Relaxed structures: LiMgInO3

In LiMgInO3, a fraction x of the In atoms was replaced by Ga. Every composition used one cell of 12 atoms with 2 of these sites, and the atoms and the lattice relaxed.

LiMgInO3 (Imm2), relaxed in SG4 (VASP):
{"group": "Imm2", "cell": {"a": 3.097, "b": 4.28, "c": 9.279}, "sites": [["In", "2a", 0, 0, 0.6732], ["Li", "2a", 0, 0, 0.0017], ["Mg", "2a", 0, 0, 0.3478], ["O", "2b", 0, 0.5, 0.006], ["O", "2b", 0, 0.5, 0.3407], ["O", "2b", 0, 0.5, 0.6929]]}

Li2Mg2InGaO6 (C2), relaxed in PBEsol (our DFT code):
{"group": "C2", "cell": {"a": 5.165, "b": 9.073, "c": 5.152, "beta": 108.11}, "sites": [["Ga", "2a", 0, 0.6746, 0], ["In", "2b", 0, 0.1723, 0.5], ["Li", "2a", 0, 0.0064, 0], ["Li", "2b", 0, 0.5174, 0.5], ["Mg", "2a", 0, 0.348, 0], ["Mg", "2b", 0, 0.8452, 0.5], ["O", "4c", 0.2357, 0.512, 0.2418], ["O", "4c", 0.2362, 0.8321, 0.2396], ["O", "4c", 0.2393, 0.6864, 0.7617]]}

Li2Mg2InGaO6 (C2), relaxed in r2SCAN (our DFT code):
{"group": "C2", "cell": {"a": 5.153, "b": 9.067, "c": 5.14, "beta": 107.99}, "sites": [["Ga", "2a", 0, 0.6748, 0], ["In", "2b", 0, 0.1722, 0.5], ["Li", "2a", 0, 0.0051, 0], ["Li", "2b", 0, 0.5167, 0.5], ["Mg", "2a", 0, 0.3487, 0], ["Mg", "2b", 0, 0.8454, 0.5], ["O", "4c", 0.2357, 0.5122, 0.2418], ["O", "4c", 0.2363, 0.8318, 0.2398], ["O", "4c", 0.239, 0.6868, 0.7618]]}

Li2Mg2InGaO6 (C2), relaxed in SG4 (VASP):
{"group": "C2", "cell": {"a": 5.164, "b": 9.068, "c": 5.151, "beta": 108.15}, "sites": [["Ga", "2a", 0, 0.6747, 0], ["In", "2b", 0, 0.1724, 0.5], ["Li", "2a", 0, 0.0063, 0], ["Li", "2b", 0, 0.5166, 0.5], ["Mg", "2a", 0, 0.3479, 0], ["Mg", "2b", 0, 0.8451, 0.5], ["O", "4c", 0.2357, 0.5115, 0.2418], ["O", "4c", 0.2363, 0.8328, 0.2398], ["O", "4c", 0.2393, 0.6865, 0.7619]]}

LiMgGaO3 (Imm2), relaxed in HSE06 (our DFT code):
{"group": "Imm2", "cell": {"a": 2.921, "b": 4.073, "c": 8.885}, "sites": [["Ga", "2a", 0, 0, 0.6731], ["Li", "2a", 0, 0, 0.0187], ["Mg", "2a", 0, 0, 0.3464], ["O", "2b", 0, 0.5, 0.0177], ["O", "2b", 0, 0.5, 0.3238], ["O", "2b", 0, 0.5, 0.6828]]}

LiMgGaO3 (Imm2), relaxed in SG4 (VASP):
{"group": "Imm2", "cell": {"a": 2.927, "b": 4.092, "c": 8.885}, "sites": [["Ga", "2a", 0, 0, 0.6732], ["Li", "2a", 0, 0, 0.0179], ["Mg", "2a", 0, 0, 0.3461], ["O", "2b", 0, 0.5, 0.0168], ["O", "2b", 0, 0.5, 0.3257], ["O", "2b", 0, 0.5, 0.6827]]}
